Relaxed point defects in SrTiN2 (P4/nmm)

Each is one defect in a periodic cell, named by the atoms that it adds and removes. Nearby atoms may have rearranged, and its site needn't be the most stable one. Unless it was free, the lattice is the bulk crystal's, which may come from another functional.

N in place of one Sr atom (N33Sr15Ti16, charge +1), loosely relaxed in r2SCAN:
64
Lattice="0 7.758 -7.7066 7.758 0 -7.7066 -7.758 0 -7.7066" pbc="T T T"
N 0.967 6.77 -19.292
Ti -0.954 6.807 -18.579
Ti 2.898 6.802 -18.584
N -0.936 2.884 -16.807
N -1.072 6.69 -16.757
N 3.017 6.685 -16.775
N -4.881 6.809 -16.811
Sr -2.907 4.848 -16.717
Sr 0.963 4.92 -16.684
Sr -0.954 2.882 -14.174
Sr 2.889 2.884 -14.18
Sr -1.076 6.686 -14.215
Sr 3.025 6.666 -14.241
Sr -4.86 6.813 -14.179
Sr 6.811 6.814 -14.178
N -2.907 4.849 -14.074
N 4.852 4.848 -14.06
N 0.973 4.857 -14.09
N 0.972 0.97 -14.021
Ti -2.904 0.965 -12.253
Ti 0.976 4.841 -12.258
Ti -6.79 4.858 -12.253
Ti 0.968 0.973 -12.169
Ti -2.908 4.85 -12.232
Ti 4.853 4.846 -12.221
N 0.97 6.818 -11.658
N -0.997 0.968 -11.588
N 2.934 0.972 -11.589
N -2.918 2.907 -11.597
N 0.974 2.934 -11.583
N 4.855 2.906 -11.569
N 2.911 4.848 -11.574
N 6.792 4.85 -11.568
N -4.853 4.851 -11.592
N -0.964 4.854 -11.598
N -2.904 6.793 -11.584
N 4.846 6.789 -11.57
Ti -4.838 2.927 -10.925
Ti -0.961 2.901 -10.885
Ti 2.894 2.893 -10.872
Ti 6.784 2.92 -10.919
Ti -0.982 6.775 -10.924
Ti 2.913 6.781 -10.923
N -4.868 2.899 -9.107
N -1.083 3.016 -9.081
N 3.011 3.012 -9.051
N -0.948 6.809 -9.106
Sr -2.852 0.962 -8.968
Sr 4.785 0.982 -8.973
Sr -2.904 4.849 -8.994
Sr 0.971 4.78 -8.972
Sr -6.782 0.97 -8.878
N 1.008 0.934 -7.719
N 0.978 0.965 -6.558
Sr -1.08 3.03 -6.545
Sr 3.015 3.017 -6.51
N -2.885 0.979 -6.373
N 4.826 0.96 -6.378
N 0.968 4.84 -6.379
Ti -2.911 0.973 -4.541
Ti 0.972 0.97 -4.41
N -0.93 0.969 -3.928
N 2.875 0.973 -3.922
N 0.971 2.879 -3.949

N in place of one Sr atom (N33Sr15Ti16, charge -1), loosely relaxed in r2SCAN:
64
Lattice="0 7.758 -7.7066 7.758 0 -7.7066 -7.758 0 -7.7066" pbc="T T T"
N 0.982 6.796 -19.405
N -0.937 4.889 -19.252
N -2.856 6.82 -19.222
Ti -0.89 6.868 -18.664
Ti 2.91 6.802 -18.609
N 3 6.662 -16.814
N -0.358 7.484 -16.767
N -0.966 2.936 -16.749
Sr -2.966 4.791 -16.658
Sr 1.091 4.766 -16.661
N -1.165 6.527 -16.678
N -4.817 6.794 -16.742
Sr 2.822 6.881 -14.278
Sr -0.974 2.931 -14.159
Sr -4.825 6.781 -14.158
Sr 6.805 6.804 -14.19
N 1.021 1.017 -14.08
Sr 2.948 2.946 -14.126
N -2.904 4.854 -14.072
N 0.987 4.896 -14.083
N 4.877 4.884 -14.057
Sr -0.887 6.872 -14.143
Ti -2.912 0.979 -12.257
Ti -6.782 4.843 -12.258
Ti -2.904 4.857 -12.252
Ti 1.01 1.012 -12.238
Ti 0.992 4.877 -12.238
Ti 4.879 4.875 -12.235
N -0.963 0.991 -11.722
N 2.951 0.988 -11.599
N -2.902 2.912 -11.605
N 4.869 2.935 -11.583
N 0.989 2.953 -11.596
N -4.847 4.86 -11.598
N -0.956 4.86 -11.588
N 2.937 4.87 -11.582
N -2.9 6.804 -11.582
N -4.817 0.98 -11.462
N -6.774 2.938 -11.472
N 0.987 6.785 -11.486
Ti -4.827 2.932 -10.906
Ti -0.957 2.914 -10.907
Ti 2.914 2.913 -10.886
Ti 6.792 2.938 -10.878
Ti -0.967 6.792 -10.879
Ti 2.941 6.792 -10.87
N -4.824 2.937 -9.055
N -1.1 3.013 -9.113
N 3.018 3.017 -9.084
Sr 4.799 0.979 -8.979
Sr -2.989 1.104 -8.956
Sr 0.979 4.802 -8.981
N -0.972 6.789 -9.049
Sr -6.794 0.966 -8.94
Sr -2.884 4.877 -8.932
Sr -0.876 2.817 -6.577
Sr 2.846 2.844 -6.557
N -2.862 0.98 -6.378
N 4.802 0.958 -6.385
N 0.962 4.803 -6.386
N 1.005 0.996 -6.183
Ti -2.883 0.989 -4.534
Ti 0.989 0.985 -4.41
N -0.971 0.984 -3.789

N in place of one Sr atom (N33Sr15Ti16, charge -3), loosely relaxed in r2SCAN:
64
Lattice="0 7.758 -7.7066 7.758 0 -7.7066 -7.758 0 -7.7066" pbc="T T T"
N 0.937 6.728 -19.285
Ti -0.976 6.786 -18.576
Ti 2.888 6.759 -18.615
N 3.019 6.586 -16.829
N -1.073 6.687 -16.769
N -4.871 6.809 -16.751
N -0.995 2.918 -16.725
Sr -2.914 4.9 -16.659
Sr 0.956 4.887 -16.684
Sr -0.933 6.835 -14.251
Sr 2.785 6.908 -14.334
N 0.89 0.919 -14.085
Sr -0.982 2.911 -14.133
Sr 2.876 2.894 -14.126
N -2.913 4.833 -14.072
N 4.818 4.806 -14.053
N 0.965 4.886 -14.094
Sr 6.745 6.739 -14.115
Sr -4.867 6.773 -14.136
Ti -2.937 0.945 -12.215
Ti 0.944 0.94 -12.218
Ti -6.83 4.811 -12.224
Ti -2.921 4.828 -12.249
Ti 0.974 4.844 -12.245
Ti 4.791 4.815 -12.22
N 2.894 0.885 -11.835
N 0.943 2.898 -11.698
N -1.023 0.945 -11.567
N -2.927 2.887 -11.565
N -4.872 4.824 -11.607
N -0.983 4.823 -11.599
N 2.874 4.847 -11.601
N 6.749 4.823 -11.562
N -2.919 6.763 -11.608
N 4.827 6.765 -11.557
N -4.867 0.955 -11.506
N -6.821 2.903 -11.479
N 4.795 2.869 -11.51
N 0.936 6.763 -11.475
Ti -4.865 2.897 -10.888
Ti -0.97 2.887 -10.892
Ti 6.732 2.897 -10.858
Ti -1.005 6.753 -10.883
Ti 2.891 6.76 -10.889
Ti 2.824 2.771 -10.809
N 2.731 1.969 -9.09
N -1.08 3.013 -9.094
Sr -2.862 0.952 -8.978
N -4.868 2.88 -9.048
N 2.884 3.379 -8.956
N -1.018 6.732 -9.045
Sr 4.935 0.908 -8.918
Sr -6.812 0.96 -8.949
Sr -2.943 4.8 -8.926
Sr 0.885 4.88 -8.943
Sr -0.921 2.827 -6.563
Sr 2.807 2.792 -6.565
N -2.86 0.973 -6.388
N 0.908 4.81 -6.355
N 4.833 0.934 -6.345
N 0.894 0.946 -6.194
Ti -2.934 0.954 -4.537
Ti 0.932 0.952 -4.413
N -1.004 0.951 -3.718

N in place of one Sr atom (N33Sr15Ti16, charge -2, atomic moments summing to 0.7 μB), loosely relaxed in r2SCAN:
64
Lattice="0 7.758 -7.7066 7.758 0 -7.7066 -7.758 0 -7.7066" pbc="T T T"
N 0.969 6.801 -19.365
N -2.842 6.808 -19.19
Ti 2.907 6.809 -18.596
Ti -0.905 6.863 -18.583
N -0.957 2.892 -16.769
N 3.014 6.683 -16.803
Sr -2.928 4.811 -16.662
N -0.837 6.236 -16.689
N -4.83 6.796 -16.734
N -0.936 7.586 -16.723
Sr 1.108 4.765 -16.647
Sr 2.844 6.868 -14.275
Sr -0.963 2.929 -14.157
Sr -0.893 6.874 -14.241
N 1.028 1.013 -14.076
Sr 2.944 2.949 -14.11
N -2.901 4.873 -14.082
N 1.029 4.872 -14.059
N 4.865 4.887 -14.062
Sr -4.824 6.789 -14.147
Sr 6.811 6.804 -14.149
Ti -2.892 0.986 -12.25
Ti -6.788 4.846 -12.257
Ti -2.902 4.87 -12.258
Ti 0.99 1.004 -12.222
Ti 1.003 4.878 -12.225
Ti 4.89 4.869 -12.235
N -0.961 1.015 -11.756
N 2.947 0.991 -11.583
N -2.902 2.923 -11.635
N 4.862 2.931 -11.561
N 0.991 2.959 -11.577
N -4.843 4.873 -11.6
N -0.956 4.871 -11.607
N 2.943 4.871 -11.559
N 6.816 4.858 -11.622
N -2.9 6.809 -11.581
N -4.812 0.977 -11.468
N -6.761 2.93 -11.508
N 0.993 6.79 -11.478
Ti -4.824 2.939 -10.912
Ti -0.955 2.934 -10.909
Ti 2.912 2.912 -10.872
Ti 6.8 2.928 -10.899
Ti -0.962 6.797 -10.89
Ti 2.95 6.798 -10.862
N -4.815 2.948 -9.071
N 3.027 3.015 -9.067
N -1.094 3.079 -9.12
N -0.96 6.804 -9.053
Sr -6.794 0.971 -8.953
Sr 4.811 0.98 -8.979
Sr 0.979 4.805 -8.984
Sr -3.011 1.109 -8.946
Sr -2.878 4.902 -8.938
Sr -0.858 2.8 -6.604
Sr 2.86 2.854 -6.549
N -2.901 1.012 -6.359
N 4.809 0.954 -6.384
N 0.974 4.821 -6.392
N 1.016 0.972 -6.217
Ti -2.891 0.989 -4.525
Ti 0.996 0.976 -4.437
N -0.961 0.981 -3.812

N in place of one Ti atom (N33Sr16Ti15, charge +1), loosely relaxed in r2SCAN:
64
Lattice="0 7.758 -7.7066 7.758 0 -7.7066 -7.758 0 -7.7066" pbc="T T T"
N -0.99 4.831 -19.204
N -2.808 6.907 -19.215
N 1.002 6.605 -19.025
Ti -0.886 6.655 -18.554
Ti 2.916 6.798 -18.545
N -4.867 6.844 -16.764
N -0.981 2.888 -16.741
Sr -2.938 4.876 -16.673
N 2.96 6.714 -16.71
N -0.965 6.785 -16.737
Sr 1.005 4.838 -16.638
Sr -1.135 3.082 -14.217
Sr 6.648 6.61 -14.215
Sr -0.998 6.831 -14.168
Sr 2.837 6.793 -14.182
Sr 2.949 2.976 -14.092
N 4.833 4.839 -14.051
N -2.924 4.869 -14.052
Sr -4.797 6.725 -14.105
N 0.937 4.792 -14.009
N 0.918 0.949 -13.931
N 0.224 0.967 -12.973
Ti -3.014 0.968 -12.298
Ti -6.763 4.826 -12.164
Ti -2.909 4.846 -12.21
Ti 0.987 4.871 -12.163
Ti 4.844 4.857 -12.208
N -0.571 0.969 -12.097
N -2.782 2.788 -11.561
N 4.843 2.957 -11.633
N -4.783 4.754 -11.589
N 2.95 4.936 -11.575
N -2.892 6.748 -11.62
N -6.789 2.887 -11.459
N -0.976 4.875 -11.462
N 0.962 6.832 -11.506
N 1 3.062 -11.329
N 3.057 0.961 -11.234
Ti -4.837 2.886 -10.893
Ti 6.765 2.901 -10.868
Ti -0.993 6.804 -10.869
Ti 2.915 6.821 -10.894
Ti 2.908 2.903 -10.841
Ti -0.89 3.042 -10.85
Sr -6.837 0.976 -9.054
Sr 1.049 0.971 -9.121
N -4.851 2.851 -9.057
N -0.976 2.889 -9.035
N 2.948 2.994 -9.003
N -0.98 6.815 -9.034
Sr -2.932 0.966 -8.9
Sr 4.8 0.982 -8.95
Sr -2.941 4.827 -8.946
Sr 0.984 4.867 -8.934
Sr -0.992 2.873 -6.463
Sr 2.858 2.907 -6.479
N 0.917 0.972 -6.36
N 4.857 0.95 -6.405
N -3.037 0.976 -6.325
N 0.944 4.889 -6.307
Ti -2.949 0.974 -4.469
Ti 0.93 0.975 -4.538
N 2.898 0.975 -3.999
N -0.998 0.987 -3.827

N in place of one Ti atom (N33Sr16Ti15, charge -1), loosely relaxed in r2SCAN:
64
Lattice="0 7.758 -7.7066 7.758 0 -7.7066 -7.758 0 -7.7066" pbc="T T T"
N 0.97 6.65 -19.023
Ti -0.962 6.794 -18.56
Ti 2.9 6.798 -18.567
N -0.952 2.899 -16.765
N -4.865 6.8 -16.762
Sr -2.913 4.843 -16.691
Sr 0.977 4.863 -16.659
N -1.019 6.736 -16.713
N 2.957 6.749 -16.726
Sr -1.085 3.015 -14.152
Sr -0.945 6.809 -14.176
Sr 2.881 6.808 -14.174
N 0.974 0.975 -14.113
Sr 3.009 3.009 -14.144
N 4.844 4.85 -14.085
N -2.902 4.853 -14.086
Sr -4.732 6.679 -14.149
Sr 6.692 6.681 -14.144
N 0.977 4.746 -14.049
N 0.973 0.97 -12.956
Ti -2.883 0.97 -12.184
Ti -2.906 4.849 -12.232
Ti 0.972 4.824 -12.188
Ti 4.851 4.848 -12.229
Ti -6.786 4.874 -12.185
N -2.921 2.928 -11.598
N 4.859 2.929 -11.584
N -4.827 4.834 -11.603
N 6.768 4.839 -11.59
N -0.984 4.863 -11.601
N 2.931 4.857 -11.58
N -2.892 6.771 -11.603
N 4.84 6.766 -11.591
N -4.853 0.968 -11.543
N -6.788 2.905 -11.545
N 0.975 6.794 -11.539
N -1.105 0.966 -11.317
N 3.043 0.968 -11.328
N 0.972 3.038 -11.335
Ti -4.834 2.923 -10.908
Ti -0.957 2.896 -10.863
Ti 2.903 2.901 -10.859
Ti 6.782 2.918 -10.904
Ti -0.981 6.776 -10.91
Ti 2.92 6.78 -10.902
Sr 0.967 0.964 -9.277
Sr -6.783 0.979 -9.139
N -4.847 2.908 -9.058
N -0.959 6.8 -9.06
Sr -2.897 0.965 -8.953
N -1.009 2.948 -9.022
N 2.948 2.951 -9.012
Sr -2.9 4.854 -8.968
Sr 4.842 0.974 -8.95
Sr 0.965 4.834 -8.949
Sr -0.949 2.897 -6.469
Sr 2.908 2.895 -6.471
N 0.974 0.977 -6.357
N -3.003 0.979 -6.342
N 4.952 0.954 -6.339
N 0.971 4.948 -6.341
Ti -2.933 0.969 -4.48
Ti 0.972 0.969 -4.532
N -0.963 0.973 -3.836

N in place of one Ti atom (N33Sr16Ti15, charge -3, atomic moments summing to 1.2 μB), loosely relaxed in r2SCAN:
64
Lattice="0 7.758 -7.7066 7.758 0 -7.7066 -7.758 0 -7.7066" pbc="T T T"
N 0.972 6.614 -18.885
Ti -0.959 6.798 -18.52
Ti 2.901 6.799 -18.519
N -0.984 2.921 -16.793
N -4.82 6.766 -16.795
Sr -2.897 4.848 -16.651
N -1.03 6.714 -16.669
N 2.978 6.717 -16.673
Sr 0.972 4.854 -16.639
N 0.992 0.941 -14.647
Sr -0.943 2.881 -14.161
Sr -4.886 6.811 -14.154
Sr -0.971 6.782 -14.15
Sr 2.873 2.875 -14.129
N -2.912 4.854 -14.091
N 4.856 4.851 -14.092
Sr 2.912 6.782 -14.146
Sr 6.84 6.827 -14.125
N 0.972 4.749 -14.022
N 0.925 1.053 -13.38
Ti -2.908 4.848 -12.252
Ti -2.884 0.973 -12.159
Ti 0.969 4.826 -12.158
Ti 4.853 4.846 -12.25
Ti -6.783 4.869 -12.163
N -2.921 2.931 -11.611
N 4.858 2.929 -11.605
N -4.827 4.835 -11.605
N 6.77 4.84 -11.606
N -0.991 4.863 -11.611
N 2.936 4.852 -11.607
N -2.896 6.768 -11.605
N 0.977 6.788 -11.566
N 4.848 6.765 -11.61
N 3.088 0.97 -11.173
N -1.152 0.973 -11.149
N 0.97 3.097 -11.144
Ti -4.819 2.936 -10.921
Ti 6.769 2.931 -10.919
Ti -0.997 6.759 -10.921
Ti 2.937 6.762 -10.92
Ti -0.96 2.903 -10.805
Ti 2.902 2.901 -10.809
Sr -6.781 0.96 -9.268
Sr 0.974 0.973 -9.264
N -4.823 2.929 -9.086
N -0.997 6.766 -9.086
N -1.043 2.987 -8.958
N 2.989 2.984 -8.958
Sr -2.892 0.97 -8.932
Sr 4.835 0.971 -8.932
Sr -2.912 4.848 -8.923
Sr 0.97 4.847 -8.934
N 0.974 0.969 -6.378
Sr -0.979 2.904 -6.436
Sr 2.926 2.908 -6.44
N -3.012 0.964 -6.318
N 4.952 0.96 -6.317
N 0.97 4.93 -6.319
Ti 0.973 0.968 -4.561
Ti -2.928 0.967 -4.456
N -0.964 0.971 -3.861
N 2.912 0.963 -3.86
N 0.97 2.904 -3.859

N in place of one Ti atom (N33Sr16Ti15, charge -2, atomic moments summing to 0.6 μB), loosely relaxed in r2SCAN:
64
Lattice="0 7.758 -7.7066 7.758 0 -7.7066 -7.758 0 -7.7066" pbc="T T T"
N 0.972 6.617 -18.923
Ti -0.958 6.794 -18.53
Ti 2.898 6.798 -18.531
N -0.982 2.929 -16.782
N -4.834 6.777 -16.784
Sr -2.915 4.85 -16.658
N -1.031 6.732 -16.681
N 2.973 6.742 -16.688
Sr 0.975 4.861 -16.641
N 0.975 0.973 -14.498
Sr -4.824 6.758 -14.15
Sr -0.966 6.788 -14.154
Sr 2.893 6.799 -14.158
Sr -0.991 2.934 -14.146
Sr 2.983 2.987 -14.144
N -2.904 4.849 -14.086
N 4.849 4.851 -14.094
Sr 6.721 6.709 -14.145
N 0.977 4.751 -14.033
N 0.972 0.965 -13.301
Ti -2.88 0.972 -12.173
Ti -2.907 4.848 -12.241
Ti 0.97 4.827 -12.169
Ti 4.851 4.848 -12.242
Ti -6.784 4.87 -12.169
N -4.851 0.969 -11.551
N -2.923 2.929 -11.594
N 4.858 2.93 -11.603
N -4.824 4.832 -11.594
N 6.767 4.84 -11.604
N -0.989 4.866 -11.593
N 2.934 4.856 -11.602
N -2.892 6.769 -11.596
N 4.844 6.768 -11.606
N -6.788 2.905 -11.55
N 0.973 6.793 -11.549
N -1.123 0.968 -11.242
N 3.064 0.97 -11.245
N 0.971 3.077 -11.222
Ti -4.824 2.93 -10.908
Ti 6.771 2.926 -10.91
Ti -0.991 6.769 -10.908
Ti 2.931 6.771 -10.912
Ti -0.955 2.899 -10.825
Ti 2.901 2.902 -10.826
Sr -6.789 0.974 -9.225
Sr 0.97 0.967 -9.241
N -4.838 2.915 -9.061
N -0.974 6.781 -9.061
N -1.022 2.956 -8.981
N 2.97 2.958 -8.976
Sr -2.906 4.847 -8.958
Sr -2.903 0.966 -8.935
Sr 4.853 0.974 -8.935
Sr 0.975 4.838 -8.935
Sr -0.958 2.903 -6.452
N 0.972 0.973 -6.362
Sr 2.915 2.914 -6.449
N -3.006 0.976 -6.331
N 4.95 0.958 -6.33
N 0.966 4.941 -6.327
Ti -2.936 0.967 -4.468
Ti 0.972 0.97 -4.543
N -0.964 0.971 -3.844

Sr in place of one N atom (N31Sr17Ti16, charge +1), loosely relaxed in r2SCAN:
64
Lattice="0 7.758 -7.7066 7.758 0 -7.7066 -7.758 0 -7.7066" pbc="T T T"
N 1.004 6.868 -19.271
N -0.97 4.847 -19.223
Ti -1.015 6.765 -18.589
Ti 2.92 6.752 -18.581
N -0.966 2.95 -16.766
N -0.977 6.747 -16.765
Sr -2.87 4.803 -16.714
Sr 0.926 4.896 -16.718
N -4.846 6.786 -16.741
N 2.923 6.775 -16.744
Sr 2.89 3.572 -14.39
Sr -4.826 6.149 -14.373
Sr -0.999 2.943 -14.201
Sr -0.939 6.751 -14.201
Sr 6.73 6.773 -14.193
Sr 2.904 6.916 -14.153
N 0.651 0.965 -14.076
N -2.881 4.762 -14.044
N 0.938 4.936 -14.043
N 4.873 4.914 -14.039
Sr 2.909 0.994 -13.491
Ti -2.952 0.982 -12.184
Ti 0.652 0.975 -12.171
Ti -6.789 4.832 -12.202
Ti -2.887 4.836 -12.192
Ti 0.948 4.86 -12.191
Ti 4.851 4.863 -12.2
N 1.005 2.844 -11.597
N 4.813 2.824 -11.568
N -6.787 2.931 -11.553
N -2.943 6.85 -11.594
N 4.846 6.765 -11.553
N -4.849 0.969 -11.5
N -2.932 2.921 -11.524
N -0.97 4.848 -11.527
N 2.928 4.822 -11.52
N -4.867 4.874 -11.521
N 0.993 6.776 -11.524
N -1.072 0.962 -11.442
Ti -4.844 2.923 -10.88
Ti -1.002 2.945 -10.889
Ti 2.898 2.945 -10.873
Ti 6.831 2.931 -10.883
Ti -0.936 6.752 -10.889
Ti 2.904 6.774 -10.879
N -0.956 2.952 -9.054
N -0.982 6.744 -9.054
Sr 0.937 0.972 -8.952
Sr 4.884 0.964 -8.951
N -4.855 2.912 -9.037
N 2.897 2.919 -9.037
Sr 0.916 4.814 -8.992
Sr -2.851 4.884 -8.995
Sr -6.824 0.954 -8.945
Sr -2.876 0.985 -8.945
Sr -0.914 2.924 -6.485
N -2.59 0.966 -6.371
Sr 2.913 2.789 -6.446
N 1.004 0.958 -6.319
N 4.813 0.982 -6.317
N 0.95 4.787 -6.334
Ti -2.592 0.958 -4.466
Ti 1.013 0.957 -4.479
N -0.868 0.975 -3.739

Sr in place of one N atom (N31Sr17Ti16, charge +3), loosely relaxed in r2SCAN:
64
Lattice="0 7.758 -7.7066 7.758 0 -7.7066 -7.758 0 -7.7066" pbc="T T T"
N 0.933 6.766 -19.367
Ti -0.965 6.735 -18.58
Ti 2.845 6.772 -18.6
N -0.961 6.73 -16.763
N -4.722 6.786 -16.787
N 2.817 6.788 -16.772
N -0.933 2.9 -16.695
Sr -2.907 4.827 -16.646
Sr 1.003 4.824 -16.632
Sr -0.823 0.97 -15.284
Sr 2.935 2.96 -14.164
Sr -4.804 6.747 -14.18
Sr 2.949 6.792 -14.171
Sr -0.958 6.893 -14.153
Sr -1.021 3.434 -13.966
N 4.84 4.694 -14.018
N -2.932 4.99 -14.004
N 0.997 4.97 -14.023
Sr 6.742 6.285 -13.934
Ti -2.846 0.974 -12.243
Ti 4.835 4.745 -12.175
Ti -6.756 4.758 -12.185
Ti -2.922 4.949 -12.169
Ti 1.005 4.937 -12.194
Ti 0.911 0.959 -12.086
N 0.923 2.939 -11.685
N -2.848 2.952 -11.675
N 4.923 6.728 -11.68
N 6.813 4.757 -11.576
N -0.966 4.94 -11.58
N -4.743 0.957 -11.519
N 2.833 0.978 -11.534
N 2.924 4.835 -11.544
N -4.836 4.858 -11.533
N -0.959 0.967 -11.415
N -6.717 2.852 -11.433
N 4.833 2.856 -11.403
N 1.029 6.832 -11.438
N -2.936 6.851 -11.401
Ti -4.739 2.94 -10.904
Ti 2.837 2.918 -10.903
Ti -0.958 2.962 -10.885
Ti 3.023 6.759 -10.915
Ti 6.808 2.857 -10.844
Ti -0.946 6.84 -10.843
Sr -6.338 0.961 -9.285
Sr 4.473 0.976 -9.13
N -4.723 2.912 -9.069
N 2.812 2.907 -9.075
N -0.957 2.966 -9.067
N -0.911 6.803 -8.987
Sr -2.804 0.971 -8.943
Sr 0.901 0.974 -8.897
Sr -2.9 4.879 -8.932
Sr 0.993 4.865 -8.921
Sr -0.947 2.81 -6.45
Sr 2.944 2.914 -6.459
N 4.875 0.974 -6.382
N -2.942 0.97 -6.32
N 1.029 0.968 -6.33
N 0.989 4.727 -6.306
Ti -2.931 0.967 -4.499
Ti 1.027 0.971 -4.518
N -0.947 0.968 -3.946

Sr in place of one N atom (N31Sr17Ti16, charge +5), relaxed in r2SCAN:
64
Lattice="0 7.758 -7.7066 7.758 0 -7.7066 -7.758 0 -7.7066" pbc="T T T"
N 0.95 6.772 -19.677
Ti -0.944 6.705 -18.585
Ti 2.835 6.741 -18.584
N -0.935 6.694 -16.774
N 2.802 6.72 -16.768
N -4.732 6.805 -16.794
N -0.915 2.808 -16.682
Sr -2.905 4.832 -16.654
Sr 0.989 4.798 -16.629
Sr -0.679 0.968 -15.198
Sr 2.971 3.05 -14.177
Sr -4.784 6.654 -14.191
Sr 2.943 6.806 -14.175
Sr -0.959 6.902 -14.17
N 0.982 5.014 -14.051
Sr -1.082 3.499 -13.996
N 4.826 4.689 -13.99
N -2.941 5.013 -13.984
Sr 6.685 6.212 -13.97
Ti -2.809 0.974 -12.206
Ti -6.764 4.72 -12.231
Ti 0.997 4.974 -12.235
Ti 4.835 4.741 -12.147
Ti -2.92 4.957 -12.14
Ti 0.936 0.967 -11.959
N 0.912 2.932 -11.954
N -4.718 0.952 -11.594
N -2.808 2.942 -11.648
N 6.827 4.722 -11.553
N -4.841 4.833 -11.557
N 2.904 4.864 -11.568
N -0.965 4.974 -11.559
N 4.958 6.724 -11.623
N -6.722 2.814 -11.413
N 4.788 2.855 -11.371
N -2.977 6.866 -11.371
N 1.009 6.872 -11.422
N -0.872 0.956 -11.248
N 2.727 0.987 -11.244
Ti -4.737 2.932 -10.914
Ti -0.939 2.991 -10.892
Ti 2.835 2.958 -10.872
Ti 3.023 6.771 -10.923
Ti 6.809 2.824 -10.843
Ti -0.947 6.869 -10.841
Sr -6.343 0.959 -9.386
Sr 4.496 0.979 -9.082
N -4.74 2.899 -9.079
N -0.919 3.002 -9.081
N 2.8 2.977 -9.056
N -0.905 6.886 -8.975
Sr -2.813 0.976 -8.94
Sr 0.927 0.97 -8.858
Sr -2.896 4.865 -8.937
Sr 0.989 4.904 -8.913
Sr -0.967 2.791 -6.466
Sr 2.952 2.905 -6.464
N 1.036 0.973 -6.363
N -3.103 0.966 -6.28
N 5.011 0.96 -6.343
N 0.962 4.665 -6.338
Ti 1.025 0.969 -4.563
Ti -2.964 0.969 -4.464
N -0.992 0.979 -4.051

Sr in place of one N atom (N31Sr17Ti16, charge +2, atomic moments summing to 0.8 μB), loosely relaxed in r2SCAN:
64
Lattice="0 7.758 -7.7066 7.758 0 -7.7066 -7.758 0 -7.7066" pbc="T T T"
N 1.069 6.808 -19.321
N -0.971 4.849 -19.239
N -2.871 6.825 -19.134
Ti 2.912 6.672 -18.557
Ti -0.888 6.776 -18.609
N -1.088 2.916 -16.775
N -0.855 6.783 -16.776
N -4.841 6.747 -16.678
N 2.91 6.767 -16.731
Sr 0.962 4.819 -16.602
Sr -2.905 4.881 -16.596
Sr -0.976 2.918 -14.164
Sr -0.968 6.778 -14.164
Sr 6.781 6.787 -14.156
N 0.876 0.982 -14.099
Sr 2.907 6.875 -14.131
N -2.904 4.735 -13.974
N 4.855 4.943 -13.984
N 0.963 4.96 -13.978
Sr 2.891 3.346 -13.895
Sr -4.828 6.354 -13.895
Ti 0.934 0.978 -12.256
Ti -2.889 0.972 -12.189
Ti 4.867 4.933 -12.153
Ti -6.808 4.763 -12.148
Ti -2.878 4.765 -12.139
Ti 0.943 4.932 -12.143
N -0.914 0.959 -11.551
N 1.069 2.882 -11.634
N 4.751 2.888 -11.614
N -3.011 6.815 -11.632
N -4.857 4.781 -11.484
N -0.967 4.85 -11.534
N 2.919 4.918 -11.483
N -6.827 2.869 -11.427
N -2.873 2.862 -11.396
N 0.932 6.835 -11.397
Ti -0.887 2.941 -10.896
Ti 6.707 2.922 -10.901
Ti 2.905 3.027 -10.854
Ti -1.055 6.759 -10.895
Ti -4.842 2.865 -10.819
Ti 2.901 6.832 -10.816
Sr -7.239 0.969 -9.135
Sr -2.463 0.972 -9.133
N -0.856 2.922 -9.062
N -1.084 6.778 -9.061
N 2.907 2.931 -9.028
N -4.858 2.955 -8.975
Sr 1.055 0.973 -8.918
Sr 4.763 0.965 -8.915
Sr -2.897 4.823 -8.884
Sr 0.959 4.878 -8.881
Sr -4.846 0.975 -7.65
N -2.813 0.961 -6.391
Sr 2.912 2.817 -6.427
Sr -0.957 2.912 -6.449
N 0.953 0.962 -6.31
N 4.866 0.972 -6.307
N 0.968 4.753 -6.273
Ti -2.875 0.959 -4.548
Ti 0.949 0.965 -4.486
N 2.908 0.969 -3.885
N -1.026 0.982 -3.847

Sr in place of one N atom (N31Sr17Ti16, charge +4, atomic moments summing to 0.5 μB), relaxed in r2SCAN:
64
Lattice="0 7.758 -7.7066 7.758 0 -7.7066 -7.758 0 -7.7066" pbc="T T T"
N 0.937 6.769 -19.426
Ti -0.961 6.725 -18.582
Ti 2.845 6.764 -18.587
N -0.961 6.729 -16.769
N -4.732 6.798 -16.792
N 2.819 6.775 -16.766
N -0.916 2.859 -16.688
Sr -2.908 4.826 -16.647
Sr 0.995 4.823 -16.627
Sr -0.757 0.971 -15.244
Sr 2.975 2.999 -14.172
Sr -4.781 6.7 -14.188
Sr 2.937 6.794 -14.171
Sr -0.953 6.895 -14.156
Sr -1.075 3.473 -13.969
N 4.828 4.691 -14.005
N -2.94 5.01 -13.993
N 0.992 4.957 -14.027
Sr 6.693 6.244 -13.949
Ti -2.835 0.975 -12.235
Ti 4.834 4.74 -12.159
Ti -6.761 4.75 -12.193
Ti 1.001 4.943 -12.2
Ti -2.923 4.956 -12.151
Ti 0.926 0.961 -12.041
N 0.922 2.935 -11.731
N -2.84 2.952 -11.668
N 4.931 6.726 -11.669
N -4.739 0.956 -11.552
N 6.815 4.746 -11.564
N -0.967 4.949 -11.566
N 2.811 0.982 -11.475
N 2.919 4.84 -11.544
N -4.837 4.855 -11.532
N -0.937 0.965 -11.396
N -6.718 2.841 -11.444
N 4.824 2.854 -11.388
N 1.023 6.843 -11.445
N -2.944 6.857 -11.386
Ti -4.74 2.938 -10.911
Ti 2.842 2.929 -10.887
Ti -0.955 2.971 -10.883
Ti 3.021 6.761 -10.923
Ti 6.808 2.844 -10.845
Ti -0.944 6.853 -10.842
Sr -6.351 0.956 -9.363
Sr 4.499 0.98 -9.105
N -4.745 2.903 -9.072
N 2.809 2.919 -9.065
N -0.946 2.969 -9.069
N -0.901 6.844 -8.978
Sr -2.818 0.977 -8.938
Sr 0.915 0.967 -8.885
Sr -2.902 4.867 -8.938
Sr 0.996 4.878 -8.916
Sr -0.958 2.804 -6.454
Sr 2.944 2.914 -6.461
N 1.03 0.974 -6.357
N 4.934 0.971 -6.377
N -2.99 0.963 -6.309
N 0.98 4.732 -6.313
Ti 1.026 0.97 -4.551
Ti -2.94 0.967 -4.49
N -0.955 0.97 -3.983
